Relaxed structures from a DFT study of BH3 adsorbed on Rh(211)

They can include metastable forms and reference structures, such as a clean host or a free molecule. Learned potentials proposed many of the starting structures, and made any amorphous part.

A slab (BH3Rh72), relaxed in rev-vdW-DF2 with the first 36 atoms held:
76
Lattice="10.4379 0 0 -2.0876 10.227 0 0 0 22.5" pbc="T T F"
Rh 9.394 0.852 6
Rh 7.307 2.557 6
Rh 5.219 4.261 6
Rh 3.131 5.966 6
Rh 1.044 7.67 6
Rh -1.044 9.375 6
Rh 3.479 0 6.778
Rh 1.392 1.704 6.778
Rh -0.696 3.409 6.778
Rh 7.654 5.114 6.778
Rh 5.567 6.818 6.778
Rh 3.479 8.523 6.778
Rh 5.915 0.852 7.556
Rh 3.827 2.557 7.556
Rh 1.74 4.261 7.556
Rh -0.348 5.966 7.556
Rh 8.002 7.67 7.556
Rh 5.915 9.375 7.556
Rh 0 0 8.334
Rh 8.35 1.704 8.334
Rh 6.263 3.409 8.334
Rh 4.175 5.114 8.334
Rh 2.088 6.818 8.334
Rh 0 8.523 8.334
Rh 2.436 0.852 9.112
Rh 0.348 2.557 9.112
Rh 8.698 4.261 9.112
Rh 6.611 5.966 9.112
Rh 4.523 7.67 9.112
Rh 2.436 9.375 9.112
Rh 6.959 0 9.89
Rh 4.871 1.704 9.89
Rh 2.783 3.409 9.89
Rh 0.696 5.114 9.89
Rh -1.392 6.818 9.89
Rh 6.959 8.523 9.89
Rh -1.05 9.367 10.65
Rh 9.381 0.837 10.657
Rh 7.293 2.545 10.656
Rh 5.21 4.25 10.659
Rh 3.122 5.951 10.657
Rh 1.032 7.654 10.657
Rh 1.374 1.684 11.39
Rh 9.719 3.39 11.392
Rh 7.626 5.1 11.422
Rh 5.56 6.787 11.422
Rh 3.465 8.496 11.392
Rh 1.375 10.206 11.39
Rh 5.915 0.847 12.178
Rh 3.826 2.555 12.174
Rh 1.735 4.261 12.178
Rh -0.364 5.97 12.191
Rh 8.01 7.679 12.168
Rh 5.922 9.36 12.191
Rh 8.355 1.693 13.035
Rh 6.265 3.395 13.038
Rh 4.161 5.113 13.038
Rh 2.076 6.82 13.035
Rh -0.007 8.529 13.027
Rh -2.08 10.222 13.026
Rh 2.428 0.843 13.691
Rh 0.347 2.538 13.687
Rh 8.713 4.223 13.685
Rh 4.482 7.677 13.685
Rh 2.417 9.37 13.687
Rh 6.58 5.928 13.775
Rh 4.832 1.666 14.413
Rh 2.753 3.363 14.413
Rh 0.685 5.044 14.417
Rh 4.805 10.203 14.417
Rh -1.328 6.77 14.477
Rh 6.899 8.575 14.476
H 6.486 5.811 15.602
B 7.316 6.829 15.573
H 8.463 6.528 16.149
H 6.791 7.892 16.15

A slab (BH3Rh72), relaxed in rev-vdW-DF2 with the first 36 atoms held:
76
Lattice="10.4379 0 0 -2.0876 10.227 0 0 0 22.5" pbc="T T F"
Rh 9.394 0.852 6
Rh 7.307 2.557 6
Rh 5.219 4.261 6
Rh 3.131 5.966 6
Rh 1.044 7.67 6
Rh -1.044 9.375 6
Rh 3.479 0 6.778
Rh 1.392 1.704 6.778
Rh -0.696 3.409 6.778
Rh 7.654 5.114 6.778
Rh 5.567 6.818 6.778
Rh 3.479 8.523 6.778
Rh 5.915 0.852 7.556
Rh 3.827 2.557 7.556
Rh 1.74 4.261 7.556
Rh -0.348 5.966 7.556
Rh 8.002 7.67 7.556
Rh 5.915 9.375 7.556
Rh 0 0 8.334
Rh 8.35 1.704 8.334
Rh 6.263 3.409 8.334
Rh 4.175 5.114 8.334
Rh 2.088 6.818 8.334
Rh 0 8.523 8.334
Rh 2.436 0.852 9.112
Rh 0.348 2.557 9.112
Rh 8.698 4.261 9.112
Rh 6.611 5.966 9.112
Rh 4.523 7.67 9.112
Rh 2.436 9.375 9.112
Rh 6.959 0 9.89
Rh 4.871 1.704 9.89
Rh 2.783 3.409 9.89
Rh 0.696 5.114 9.89
Rh -1.392 6.818 9.89
Rh 6.959 8.523 9.89
Rh 7.308 2.532 10.628
Rh 5.209 4.249 10.636
Rh 3.107 5.963 10.628
Rh 9.388 0.833 10.653
Rh 1.026 7.661 10.653
Rh -1.056 9.36 10.66
Rh 1.375 1.68 11.404
Rh 9.728 3.385 11.4
Rh 7.631 5.086 11.412
Rh 5.545 6.789 11.412
Rh 3.459 8.505 11.4
Rh 1.372 10.206 11.404
Rh 5.917 0.859 12.183
Rh 3.824 2.552 12.164
Rh 1.746 4.265 12.182
Rh -0.35 5.97 12.181
Rh 7.975 7.637 12.205
Rh 5.92 9.373 12.181
Rh 0.001 0.001 13.045
Rh 8.357 1.706 13.024
Rh 6.28 3.4 12.985
Rh 4.163 5.129 12.985
Rh 2.088 6.825 13.023
Rh 0.001 8.524 13.044
Rh 2.439 0.857 13.71
Rh 0.364 2.556 13.703
Rh 8.725 4.253 13.699
Rh 4.51 7.695 13.7
Rh 2.431 9.39 13.703
Rh 6.564 5.909 13.833
Rh 0.669 5.083 14.42
Rh 9.019 6.773 14.425
Rh 6.92 8.486 14.425
Rh 4.847 10.194 14.42
Rh 4.888 1.718 14.466
Rh 2.792 3.428 14.465
B 5.088 4.099 14.72
H 5.839 5.015 15.316
H 5.561 3.008 15.42
H 3.922 4.349 15.415

A slab (BH3Rh72), relaxed in rev-vdW-DF2 with the first 36 atoms held:
76
Lattice="10.4379 0 0 -2.0876 10.227 0 0 0 22.5" pbc="T T F"
Rh 9.394 0.852 6
Rh 7.307 2.557 6
Rh 5.219 4.261 6
Rh 3.131 5.966 6
Rh 1.044 7.67 6
Rh -1.044 9.375 6
Rh 3.479 0 6.778
Rh 1.392 1.704 6.778
Rh -0.696 3.409 6.778
Rh 7.654 5.114 6.778
Rh 5.567 6.818 6.778
Rh 3.479 8.523 6.778
Rh 5.915 0.852 7.556
Rh 3.827 2.557 7.556
Rh 1.74 4.261 7.556
Rh -0.348 5.966 7.556
Rh 8.002 7.67 7.556
Rh 5.915 9.375 7.556
Rh 0 0 8.334
Rh 8.35 1.704 8.334
Rh 6.263 3.409 8.334
Rh 4.175 5.114 8.334
Rh 2.088 6.818 8.334
Rh 0 8.523 8.334
Rh 2.436 0.852 9.112
Rh 0.348 2.557 9.112
Rh 8.698 4.261 9.112
Rh 6.611 5.966 9.112
Rh 4.523 7.67 9.112
Rh 2.436 9.375 9.112
Rh 6.959 0 9.89
Rh 4.871 1.704 9.89
Rh 2.783 3.409 9.89
Rh 0.696 5.114 9.89
Rh -1.392 6.818 9.89
Rh 6.959 8.523 9.89
Rh 9.401 0.823 10.614
Rh 7.296 2.543 10.639
Rh 5.202 4.252 10.65
Rh 3.117 5.955 10.653
Rh 1.034 7.656 10.656
Rh -1.05 9.354 10.651
Rh 1.374 1.681 11.395
Rh 9.716 3.381 11.403
Rh 7.635 5.087 11.415
Rh 5.547 6.801 11.401
Rh 3.458 8.501 11.402
Rh 1.372 10.202 11.402
Rh 5.901 0.847 12.173
Rh 3.825 2.56 12.181
Rh 1.734 4.266 12.175
Rh -0.373 5.937 12.203
Rh 8.003 7.674 12.181
Rh 5.91 9.391 12.183
Rh 0.001 0.006 13.024
Rh 8.378 1.695 12.975
Rh 4.167 5.132 13.03
Rh 2.086 6.816 13.043
Rh -0.002 8.519 13.035
Rh 6.244 3.437 13.058
Rh 2.422 0.84 13.694
Rh 0.376 2.55 13.697
Rh 6.595 6.008 13.704
Rh 4.517 7.704 13.706
Rh 2.437 9.359 13.708
Rh 8.687 4.213 13.837
Rh 4.788 1.647 14.438
Rh 2.751 3.375 14.416
Rh 0.682 5.074 14.425
Rh 9.008 6.791 14.425
Rh 6.933 8.502 14.421
Rh 6.976 0.054 14.477
B 7.374 2.444 14.666
H 5.998 3.029 14.799
H 8.069 3.352 15.342
H 7.311 1.477 15.567

A slab (BH3Rh72), relaxed in rev-vdW-DF2 with the first 36 atoms held:
76
Lattice="10.4379 0 0 -2.0876 10.227 0 0 0 22.5" pbc="T T F"
Rh 9.394 0.852 6
Rh 7.307 2.557 6
Rh 5.219 4.261 6
Rh 3.131 5.966 6
Rh 1.044 7.67 6
Rh -1.044 9.375 6
Rh 3.479 0 6.778
Rh 1.392 1.704 6.778
Rh -0.696 3.409 6.778
Rh 7.654 5.114 6.778
Rh 5.567 6.818 6.778
Rh 3.479 8.523 6.778
Rh 5.915 0.852 7.556
Rh 3.827 2.557 7.556
Rh 1.74 4.261 7.556
Rh -0.348 5.966 7.556
Rh 8.002 7.67 7.556
Rh 5.915 9.375 7.556
Rh 0 0 8.334
Rh 8.35 1.704 8.334
Rh 6.263 3.409 8.334
Rh 4.175 5.114 8.334
Rh 2.088 6.818 8.334
Rh 0 8.523 8.334
Rh 2.436 0.852 9.112
Rh 0.348 2.557 9.112
Rh 8.698 4.261 9.112
Rh 6.611 5.966 9.112
Rh 4.523 7.67 9.112
Rh 2.436 9.375 9.112
Rh 6.959 0 9.89
Rh 4.871 1.704 9.89
Rh 2.783 3.409 9.89
Rh 0.696 5.114 9.89
Rh -1.392 6.818 9.89
Rh 6.959 8.523 9.89
Rh 5.215 4.249 10.648
Rh 3.12 5.96 10.648
Rh 9.392 0.846 10.651
Rh 7.298 2.545 10.653
Rh 1.034 7.659 10.653
Rh -1.049 9.371 10.651
Rh 1.374 1.683 11.394
Rh 9.72 3.388 11.4
Rh 7.623 5.096 11.42
Rh 5.548 6.795 11.393
Rh 3.469 8.489 11.42
Rh 1.376 10.201 11.4
Rh 5.914 0.847 12.174
Rh 3.823 2.558 12.18
Rh 1.742 4.258 12.18
Rh -0.353 5.964 12.174
Rh 7.99 7.659 12.179
Rh 5.907 9.361 12.179
Rh 8.354 1.696 13.04
Rh 6.274 3.38 13.023
Rh 4.152 5.085 13.023
Rh 2.057 6.824 13.023
Rh -0.009 8.524 13.04
Rh 8.347 10.222 13.038
Rh 2.421 0.849 13.697
Rh 0.347 2.542 13.697
Rh 8.695 4.245 13.698
Rh 2.421 9.369 13.698
Rh 6.608 5.939 13.796
Rh 4.497 7.662 13.796
Rh 4.836 1.659 14.412
Rh 2.751 3.37 14.445
Rh 0.658 5.07 14.412
Rh 9.036 6.782 14.416
Rh 6.968 8.534 14.416
Rh 4.838 10.209 14.416
B 4.741 5.806 14.943
H 6.088 5.633 15.364
H 4.302 7.091 15.364
H 4.224 5.174 15.853
